Relaxed structures: amorphous Si92Mg8 oxynitride with 5% N

A learned potential made each cell by melting and quenching, and DFT then relaxed it at 0 K.

A cell of the glass, with its volume free (Mg3N4O63Si33), relaxed in r2SCAN+rVV10:
103
Lattice="11.2534 0 0 0 11.2534 0 0 0 11.2534" pbc="T T T"
Mg 5.436 3.906 0.023
Si 7.806 5.559 0.183
O 2.641 0.634 0.258
O 1.177 2.802 0.262
O 8.247 3.951 0.335
O 8.994 10.659 0.271
Si 1.177 1.181 0.486
O 6.273 5.561 0.572
Si 2.133 3.95 0.849
O 2.37 7.531 0.818
O 8.936 6.453 0.962
Mg 4.019 1.521 1.188
O 9.369 1.729 1.369
N 3.706 3.495 1.425
Si 8.625 0.335 1.532
Si 9.073 3.298 1.543
Si 5.932 10.699 1.493
O 7.038 0.627 1.565
O 10.485 4.044 1.608
O 11.121 7.967 1.619
Si 1.443 8.144 1.978
O 0.727 0.858 2.076
Si 9.829 7.129 2.126
O 1.726 9.716 2.1
O 6.645 9.397 2.15
N 1.614 4.462 2.462
O 4.73 11.233 2.507
O 8.902 10.679 2.843
Si 3.28 4.158 2.941
Si 11.251 4.627 2.912
O 8.312 3.466 2.985
O 8.809 8.045 2.981
Si 1.275 10.937 3.045
O 10.542 6.085 3.134
O 3.93 5.629 3.196
Si 7.956 9.384 3.156
O 1.93 7.481 3.373
O 2.582 0.163 3.889
Si 3.016 6.561 4.133
O 0.19 10.406 4.13
Si 4.17 11.205 4.091
O 3.481 3.25 4.243
O 10.599 3.894 4.241
Si 8.956 3.915 4.397
O 7.493 9.542 4.695
O 8.107 5.242 4.825
O 4.766 1.167 4.923
O 4.611 9.89 4.922
O 4.055 7.416 5.007
O 2.169 5.578 5.124
O 9.669 0.368 5.63
Si 4.127 2.548 5.565
O 8.724 2.872 5.623
Si 10.711 10.365 5.562
Si 3.936 8.759 5.867
N 9.881 8.879 5.928
Si 8.14 9.033 6.087
O 2.386 9.182 6.057
Si 8.135 6.018 6.241
O 5.327 3.251 6.306
O 7.532 7.528 6.335
Si 9.579 1.764 6.44
O 9.704 6.155 6.553
N 2.829 2.182 6.664
Si 1.812 5.77 6.685
O 0.794 7.039 6.707
Si 10.512 7.514 6.84
O 0.468 10.682 6.785
O 11.041 2.263 6.92
Si 1.313 2.782 7.328
O 1.191 4.399 7.278
Si 1.782 9.949 7.347
O 7.71 10.095 7.258
O 7.451 5.062 7.375
O 4.462 8.449 7.385
Mg 6.744 3.083 7.499
O 3.16 6.138 7.495
O 8.374 1.506 7.588
O 2.855 10.975 7.904
Si 3.064 1.294 8.16
Si 8.075 0.025 8.314
Si 4.18 7.109 8.302
O 10.261 7.912 8.392
O 5.636 6.503 8.565
O 1.419 8.983 8.567
O 1.719 2.056 8.773
Si 6.76 5.405 8.871
O 4.465 1.228 8.973
O 9.476 10.922 9.016
O 6.86 0.381 9.303
O 6.19 3.955 9.264
Si 0.224 8.265 9.386
O 7.942 5.947 9.837
O 3.498 7.283 9.761
O 0.855 6.931 10.015
Si 5.512 0.751 10.153
O 10.925 9.272 10.496
Si 10.2 10.703 10.454
Si 2.311 6.701 10.696
O 0.012 0.594 10.766
O 2.378 5.11 10.973
O 5.479 1.967 11.182
O 5.347 10.697 11.218

A cell of the glass, with its volume free (Mg3N2O62Si31), relaxed in r2SCAN+rVV10:
98
Lattice="11.0545 0 0 0 11.0545 0 0 0 11.0545" pbc="T T T"
O 0.354 3.471 0.129
O 10.925 8.831 0.127
Si 4.755 0.097 0.203
O 0.869 0.857 0.167
O 1.306 5.9 0.283
N 5.075 4.085 0.48
Si 2.671 6.74 0.545
O 8.064 1.871 0.678
O 2.284 8.265 0.929
O 4.396 1.448 1.061
Si 0.479 4.753 1.093
O 4.931 9.869 1.103
O 9.553 10.78 1.245
Si 0.056 0.325 1.443
Si 0.811 8.727 1.434
O 10.016 5.268 1.45
Si 4.734 2.922 1.629
Si 8.95 1.128 1.818
O 3.395 6.211 1.883
O 0.932 10.204 2.131
O 10.493 1.648 2.227
O 1.234 4.498 2.499
O 0.258 7.678 2.541
O 6.062 2.848 2.622
O 3.526 3.283 2.636
O 7.835 6.225 2.72
Si 9.171 5.265 2.84
Mg 4.675 9.278 2.809
O 8.552 3.764 2.949
O 8.071 1.189 3.184
O 5.349 7.143 3.284
Si 7.423 2.685 3.407
Si 3.779 6.631 3.358
Si 2.466 4.104 3.484
O 3.161 8.117 3.78
Si 6.743 6.506 3.899
Si 10.804 7.406 4.062
O 3.178 5.423 4.224
N 10.133 5.816 4.175
O 5.312 10.345 4.165
O 9.71 8.583 4.387
O 6.211 5.173 4.609
O 1.889 3.213 4.662
O 7.322 7.616 4.913
O 7.404 2.705 5.029
O 0.991 7.576 5.102
Si 2.359 8.421 5.216
O 2.047 9.996 5.306
O 7.709 10.165 5.339
Si 8.442 8.691 5.381
Si 6.038 10.355 5.532
O 3.604 1.026 5.695
Si 9.874 5.028 5.735
O 5.217 3.218 5.786
Si 6.698 4.112 5.791
O 8.32 4.742 5.804
Mg 8.13 1.061 5.855
O 10.772 3.691 5.978
Si 1.148 2.931 6.055
Si 2.288 0.252 6.247
O 1.055 1.302 6.179
O 6.087 0.76 6.338
Si 4.798 1.835 6.445
O 3.331 7.88 6.387
O 5.587 9.243 6.574
O 10.26 6.116 6.883
O 8.907 8.412 6.889
O 9.443 0.854 7.093
O 2.072 3.478 7.272
Si 4.634 8.202 7.33
O 6.499 4.553 7.355
O 5.522 6.906 7.603
Si 9.425 7.163 7.793
O 2.537 10.788 7.75
O 4.257 2.062 7.962
Si 6.6 5.883 8.22
O 8.096 6.471 8.412
Si 3.104 3.093 8.47
Si 9.838 0.628 8.593
O 4.173 8.889 8.692
O 10.42 7.706 8.925
O 10.706 10.33 8.87
O 3.821 4.421 9.012
Si 2.981 9.922 9.055
O 10.728 1.903 9.153
O 1.73 8.938 9.386
O 7.262 2.741 9.492
O 8.554 0.392 9.561
Si 0.123 8.98 9.575
O 2.244 2.44 9.668
O 6.14 5.523 9.752
Si 7.445 1.347 10.212
O 3.516 10.9 10.2
Si 0.781 2.19 10.282
Si 4.604 5.063 10.274
O 6.121 0.459 10.439
O 3.778 6.468 10.479
Mg 6.982 4.002 10.833

A cell of the glass, with its volume free (Mg2N4O62Si33), relaxed in r2SCAN+rVV10:
101
Lattice="11.4961 0 0 0 11.4961 0 0 0 11.4961" pbc="T T T"
N 0.378 0.035 0.276
O 8.372 4.585 0.492
O 10.02 6.589 0.489
Si 0.829 10.032 0.539
Si 6.896 3.931 0.76
O 11.307 8.819 0.848
O 7.242 2.324 0.869
O 5.664 7.13 0.916
O 8.131 11.234 0.851
O 8.778 8.86 0.954
O 9.878 1.744 1.13
Si 5.183 5.547 1.1
Si 10.076 7.929 1.34
Si 11.405 1.15 1.377
Si 8.36 1.304 1.406
Si 2.093 6.119 1.424
O 0.938 2.409 1.547
O 3.616 5.615 1.54
O 3.892 8.992 1.683
O 1.06 4.993 1.888
Si 5.372 8.342 1.917
O 6.421 9.565 1.914
Si 7.971 9.937 1.895
N 6.212 4.684 2.198
O 1.892 7.401 2.418
O 1.546 10.027 2.428
Si 1.038 3.571 2.659
Si 2.638 8.793 2.683
O 11.342 0.482 2.916
O 8.09 0.9 2.94
O 10.096 7.751 2.952
O 8.684 9.89 3.339
O 5.361 7.684 3.406
O 2.355 3.505 3.597
O 11.22 3.454 3.573
Si 0.669 10.86 3.691
Si 6.292 4.315 3.823
O 7.21 2.999 3.988
Si 9.79 8.923 4.062
O 3.144 8.893 4.206
O 11.171 9.751 4.33
Si 7.969 1.652 4.353
O 4.827 3.999 4.42
Si 4.494 8.095 4.696
Si 3.385 3.451 4.838
O 7.073 5.413 4.762
O 1.702 11.459 4.763
O 9.459 1.923 4.925
Si 10.492 3.178 4.975
O 9.603 4.502 5.207
O 7.116 0.711 5.346
O 3.493 1.893 5.285
O 4.022 6.747 5.411
O 9.158 8.308 5.395
O 5.358 9.114 5.588
Si 2.68 0.633 5.904
Si 8.183 4.934 5.85
O 0.133 2.86 6.084
O 2.908 4.445 6.062
O 3.67 10.975 6.438
Si 3.097 5.992 6.495
O 1.682 6.767 6.646
O 7.505 3.728 6.703
Si 7.457 0.163 6.832
O 8.569 6.17 6.805
Si 9.217 7.647 6.874
Si 4.894 10.02 6.855
O 8.795 10.703 6.897
O 1.865 1.215 7.164
O 10.776 7.705 7.307
Si 0.451 1.954 7.413
O 6.131 10.896 7.373
O 10.878 0.776 7.53
Si 0.571 6.901 7.827
N 8.155 1.309 7.888
O 3.895 6.19 7.91
O 9.667 3.563 8.017
O 4.439 8.909 7.953
Si 9.494 0.172 8.083
Si 8.123 2.995 8.058
O 8.311 8.262 8.065
O 0.125 5.413 8.204
O 0.499 2.912 8.741
Si 4.513 7.484 8.696
Si 10.911 4.129 8.861
O 6.066 6.967 8.927
O 1.222 7.694 9.089
O 7.371 3.53 9.325
Si 7.513 7.725 9.372
Mg 6.36 5.051 9.549
O 9.656 10.984 9.483
O 8.259 6.359 9.995
O 3.704 7.643 10.074
O 10.379 4.629 10.307
O 7.193 8.933 10.301
Si 2.126 7.818 10.426
Mg 8.537 10.185 10.687
Si 9.248 5.518 11.044
O 1.948 9.274 11.138
N 5.657 4.603 11.294
O 1.732 6.612 11.425

A cell of the glass, with its volume free (Mg3N4O63Si33), relaxed in r2SCAN+rVV10:
103
Lattice="11.475 0 0 0 11.475 0 0 0 11.475" pbc="T T T"
O 6.13 6.341 0.075
Si 4.142 9.874 0.527
Si 2.337 4.959 0.732
N 9.89 5.071 0.688
O 4.769 8.391 0.684
Si 8.435 4.198 0.812
O 0.962 5.835 0.811
O 3.6 5.953 0.829
Si 8.526 1.023 0.887
O 2.584 9.711 0.927
O 0.055 0.07 0.959
Si 4.953 6.813 1.048
O 7.235 0.068 1.112
O 8.419 2.603 1.09
Si 11.078 5.643 1.714
O 4.828 10.799 1.684
O 7.437 4.791 1.918
O 2.178 3.881 1.957
Si 6.082 0.162 2.207
O 9.411 0.575 2.215
O 0.347 9.269 2.187
Si 1.941 9.319 2.33
Si 11.08 0.631 2.427
O 5.831 1.748 2.391
O 0.148 2.131 2.41
O 10.62 7.007 2.413
O 5.472 6.47 2.563
O 2.375 7.824 2.846
Si 0.944 3.422 2.93
O 11.33 4.61 2.937
Si 6.543 5.372 3.106
Si 10.776 8.433 3.095
O 9.443 9.119 3.499
O 2.47 10.347 3.503
O 3.738 2.425 3.663
Si 5.337 2.55 3.706
O 6.632 11.076 3.702
O 5.852 4.062 3.789
Mg 8.955 10.888 3.821
O 11.202 11.37 3.831
O 7.489 6.106 4.179
O 1.421 2.977 4.407
Si 2.048 7.409 4.386
O 0.339 8.211 4.558
N 1.824 5.884 4.806
O 5.732 1.642 5.003
Si 2.893 2.764 4.989
Si 2.987 10.069 5.015
Si 5.868 0.036 5.154
O 9.745 6.951 5.258
O 2.918 8.479 5.295
O 4.457 10.709 5.261
Si 8.486 5.987 5.423
O 8.97 4.44 5.622
Mg 11.18 10.837 5.743
O 9.291 11.26 5.7
O 3.629 3.949 5.751
Si 10.963 7.718 5.97
O 2.986 1.57 6.081
O 1.867 10.723 6.075
O 8.091 1.996 6.306
Si 1.397 5.566 6.368
O 6.808 11.209 6.425
O 0.742 4.074 6.596
Si 8.277 0.439 6.744
Si 8.691 3.383 6.83
O 5.351 5.399 6.835
O 7.725 6.494 6.774
O 0.555 1.247 6.905
O 0.3 6.683 6.903
O 10.642 9.007 6.859
Si 2.096 0.615 6.99
Si 3.922 4.714 7.133
Si 0.2 2.821 7.434
O 2.669 5.699 7.408
O 10.082 2.99 7.585
Si 6.757 5.504 7.614
O 7.56 4.087 7.757
O 8.788 0.38 8.268
O 2.838 0.223 8.364
O 3.993 3.701 8.382
Mg 9.896 8.282 8.705
O 1.099 2.774 8.775
O 6.401 6.035 9.071
O 9.617 6.665 9.612
Si 9.526 11.278 9.621
O 11.126 0.22 9.707
O 9.337 9.729 9.707
Si 3.307 0.415 9.937
O 11.069 4.553 9.882
Si 3.906 3.456 9.981
O 4.056 1.831 10.134
Si 0.818 3.538 10.184
Si 9.689 5.328 10.436
Si 6.486 5.209 10.458
O 4.194 10.64 10.55
O 5.259 4.113 10.606
N 2.409 4.083 10.701
N 8.051 4.568 10.652
O 1.987 0.444 10.817
O 8.988 0.695 10.882
Si 0.438 0.771 11.026
O 0.247 2.382 11.178

A cell of the glass, with its volume free (Mg3N2O62Si31), relaxed in r2SCAN+rVV10:
98
Lattice="11.1664 0 0 0 11.1664 0 0 0 11.1664" pbc="T T T"
O 5.39 5.779 0.24
O 0.435 10.255 0.183
Si 8.163 3.693 0.369
O 7.415 2.261 0.507
Si 10.926 4.711 0.529
O 4.498 8.25 0.599
O 9.732 3.662 0.732
Si 2.863 8.239 0.656
O 2.535 6.62 0.827
Si 5.863 1.982 0.931
O 1.254 4.17 0.942
O 5.243 3.433 1.426
O 7.457 4.766 1.381
Si 5.855 4.938 1.604
N 11.111 6.075 1.573
Si 1.602 5.583 1.687
Si 0.582 9.744 1.738
O 2.066 9.01 1.838
O 5.781 0.825 2.057
O 10.66 8.642 2.272
Si 10.431 7.089 2.712
O 0.523 11.043 2.671
O 5.276 5.793 2.819
O 8.965 6.603 3.133
O 9.802 1.723 3.19
O 2.04 5.299 3.21
Si 6.354 0.875 3.61
O 7.174 2.301 3.551
Si 10.917 0.717 3.814
O 9.169 4.108 3.807
Si 8.701 2.59 4.015
O 7.451 10.917 4.036
O 0.161 6.784 4.16
Si 8.502 5.528 4.295
Si 1.113 5.471 4.546
Si 5.551 5.834 4.471
O 5.054 0.842 4.576
O 0.894 1.576 4.594
N 7.021 5.321 4.829
O 8.774 8.669 4.769
O 10.103 10.889 4.769
Si 8.611 10.215 4.987
O 0.472 4.063 5.125
O 4.49 4.774 5.107
O 5.063 7.281 5.08
O 8.715 2.066 5.569
Mg 10.206 7.79 5.615
Si 1.22 2.683 5.716
O 2.135 5.885 5.721
O 9.394 5.934 5.687
O 4.811 9.744 5.78
Si 4.663 0.171 6.033
O 2.726 3.255 5.976
Si 3.279 4.769 6.107
Si 4.93 8.266 6.341
O 3.059 0.345 6.467
O 8.258 10.532 6.548
Si 8.592 2.46 7.109
O 10.972 8.578 7.113
O 5.591 0.759 7.158
O 1.037 1.878 7.163
Si 9.275 5.303 7.183
O 3.567 7.893 7.212
O 9.597 3.714 7.295
O 6.119 8.142 7.441
O 7.144 3.031 7.624
O 3.61 5.225 7.644
Si 2.214 0.87 7.742
O 10.555 5.999 7.833
O 7.804 5.524 7.874
Si 8.512 10.876 8.093
O 8.81 1.293 8.188
Si 3.206 6.716 8.22
O 8.602 8.046 8.312
Mg 5.401 2.142 8.369
Si 10.126 8.71 8.433
Si 7.108 8.568 8.638
O 3.368 1.614 8.709
Si 7.105 4.304 8.686
O 1.744 6.547 8.831
O 9.829 10.254 8.819
O 1.546 10.932 8.771
O 7.235 10.185 8.882
O 5.58 4.072 9.095
Si 0.175 6.419 9.166
O 4.163 6.745 9.564
O 10.816 7.864 9.672
O 8.046 4.164 9.997
O 6.53 7.872 10.022
Mg 4.117 4.738 10.102
O 10.994 5.221 10.174
Si 1.707 10.491 10.339
Si 3.409 1.797 10.377
O 2.472 9.029 10.435
O 3.075 3.298 10.629
O 5.035 1.548 10.727
Si 5.229 7.264 10.713
O 2.578 0.55 10.998

A cell of the glass, with its volume free (Mg3N4O61Si32), relaxed in r2SCAN+rVV10:
100
Lattice="11.3287 0 0 0 11.3287 0 0 0 11.3287" pbc="T T T"
O 4.646 9.909 -0.001
O 8.423 9.6 0.129
O 3.127 2.965 0.313
Si 1.124 10.969 0.505
Si 1.918 4.026 0.585
Si 5.428 6.506 0.612
O 9.829 2.795 0.797
O 7.184 3.082 0.849
O 8.437 0.625 0.958
O 0.419 1.01 0.992
O 6.078 7.897 1.11
Si 5.38 9.351 1.31
Si 8.438 2.21 1.395
Si 8.029 10.389 1.431
O 2.293 7.577 1.464
O 1.842 10.211 1.733
O 4.817 5.597 1.817
O 6.467 10.392 1.867
O 1.493 4.59 1.965
Si 2.609 8.919 2.35
O 4.199 9.181 2.388
O 8.876 9.972 2.746
O 8.362 2.209 2.985
Si 4.768 5.596 3.43
Mg 0.391 4.411 3.48
O 1.211 2.715 3.802
O 3.498 6.486 3.906
O 2.288 8.743 3.937
O 9.925 4.168 3.95
O 6.075 6.447 3.967
N 4.615 4.001 4.084
Si 8.866 9.363 4.227
Si 8.826 3.098 4.267
O 9.95 8.144 4.336
O 7.394 8.758 4.626
O 7.408 3.804 4.783
Si 3.281 7.801 4.841
Si 1.415 1.838 5.037
Si 6.232 7.688 5.029
Si 5.898 3.361 5.099
O 4.765 8.398 5.174
O 9.391 10.565 5.186
O 0.39 0.651 5.289
O 5.988 1.735 5.32
O 9.34 1.925 5.316
O 0.281 6.284 5.355
Si 3.551 3.795 5.495
O 2.376 4.867 5.622
Si 10.245 7.151 5.578
Si 10.111 0.569 5.72
O 8.985 6.164 5.797
N 2.709 2.309 5.99
O 2.51 7.395 6.209
O 4.923 3.786 6.437
Si 1.57 6.068 6.395
O 6.6 7.012 6.466
Si 6.022 1.203 6.856
O 10.362 8.048 6.94
O 6.909 11.17 6.95
Si 7.862 6.132 6.964
O 10.241 0.465 7.321
O 7.474 4.63 7.314
O 4.537 0.965 7.414
Si 3.122 1.761 7.61
O 1.999 0.594 7.871
O 6.738 2.248 7.866
O 1.199 5.633 7.861
O 9.299 2.772 8.053
O 8.394 9.34 8.162
Si 7.808 3.38 8.252
O 8.505 6.764 8.314
Si 9.409 8.095 8.26
Si 7.457 10.619 8.375
Si 9.739 1.306 8.601
O 0.98 9.701 8.751
N 3.068 2.867 8.873
O 3.648 10.188 8.961
Si 2.147 10.789 8.994
O 8.423 0.388 9.118
Mg 1.688 4.356 9.163
O 6.217 10.416 9.356
O 10.351 8.156 9.567
O 7.784 3.817 9.79
N 10.654 1.214 9.958
Si 0.42 8.809 9.977
Si 4.777 10.773 9.978
O 4.587 1.021 10.326
Si 3.977 2.549 10.273
O 5.263 3.527 10.375
O 1.599 7.798 10.359
O 2.05 11.304 10.555
Mg 9.53 10.945 10.705
O 0.72 3.384 10.928
Si 6.677 3.999 10.94
O 2.175 5.373 10.934
O 4.157 6.949 11.001
O 0.025 9.873 11.203
Si 11.049 2.117 11.278
O 6.555 5.588 11.253
Si 2.566 6.931 11.318
